Relaxed crystal structures

Sr2Ni10H (Cmmm), relaxed in r2SCAN:
{"group": "Cmmm", "cell": {"a": 5.017, "b": 8.889, "c": 7.73}, "sites": [["Sr", "2a", 0, 0, 0], ["Sr", "2d", 0, 0, 0.5], ["Ni", "4i", 0, 0.3165, 0], ["Ni", "4j", 0, 0.342, 0.5], ["Ni", "4l", 0, 0.5, 0.2433], ["Ni", "8m", 0.25, 0.25, 0.2558], ["H", "2b", 0.5, 0, 0]]}

CoNi4H (P2/m), relaxed in r2SCAN:
{"group": "P2/m", "cell": {"a": 4.336, "b": 2.476, "c": 10.315, "beta": 97.19}, "sites": [["Co", "2m", 0.1281, 0, 0.4038], ["Ni", "1a", 0, 0, 0], ["Ni", "1e", 0.5, 0.5, 0], ["Ni", "2m", 0.4036, 0, 0.206], ["Ni", "2n", 0.1081, 0.5, 0.7921], ["Ni", "2n", 0.3694, 0.5, 0.597], ["H", "2n", 0.1999, 0.5, 0.0999]]}

CoNi4H (R-3m), relaxed in r2SCAN:
{"group": "R-3m", "cell": {"a": 2.48, "c": 30.81}, "sites": [["Co", "3a", 0, 0, 0], ["Ni", "6c", 0, 0, 0.3983], ["Ni", "6c", 0, 0, 0.2024], ["H", "3b", 0, 0, 0.5]]}

Fe3Ni4H (I4/mmm), relaxed in r2SCAN:
{"group": "I4/mmm", "cell": {"a": 2.537, "c": 24.71}, "sites": [["Fe", "2a", 0, 0, 0], ["Fe", "4e", 0, 0, 0.1453], ["Ni", "4e", 0, 0, 0.2842], ["Ni", "4e", 0, 0, 0.4256], ["H", "2b", 0, 0, 0.5]]}

Fe3Ni4H (I4mm), relaxed in r2SCAN:
{"group": "I4mm", "cell": {"a": 2.514, "c": 25.258}, "sites": [["Fe", "2a", 0, 0, 0], ["Fe", "2a", 0, 0, 0.1396], ["Fe", "2a", 0, 0, 0.8601], ["Ni", "2a", 0, 0, 0.5701], ["Ni", "2a", 0, 0, 0.716], ["Ni", "2a", 0, 0, 0.2913], ["Ni", "2a", 0, 0, 0.4299], ["H", "2a", 0, 0, 0.2202]]}

LaNi5H7 (P63mc), relaxed in r2SCAN:
{"group": "P6_3mc", "cell": {"a": 5.32, "c": 8.65}, "sites": [["La", "2a", 0, 0, 0], ["Ni", "2b", "1/3", "2/3", 0.011], ["Ni", "2b", "1/3", "2/3", 0.534], ["Ni", "6c", 0.5003, 0.4997, 0.2653], ["H", "2b", "1/3", "2/3", 0.195], ["H", "6c", 0.1512, 0.8488, 0.7461], ["H", "6c", 0.4937, 0.5063, 0.4566]]}

LaNi5H7 (Cmc21), relaxed in r2SCAN:
{"group": "Cmc2_1", "cell": {"a": 5.359, "b": 9.166, "c": 8.69}, "sites": [["La", "4a", 0, 0.0078, 0], ["Ni", "4a", 0, 0.339, 0.0139], ["Ni", "4a", 0, 0.3213, 0.5316], ["Ni", "4a", 0, 0.4946, 0.2684], ["Ni", "8b", 0.7413, 0.737, 0.2668], ["H", "4a", 0, 0.3277, 0.1976], ["H", "4a", 0, 0.2062, 0.6836], ["H", "8b", 0.2213, 0.9406, 0.7525], ["H", "4a", 0, 0.4873, 0.4591], ["H", "8b", 0.7516, 0.7518, 0.4539]]}
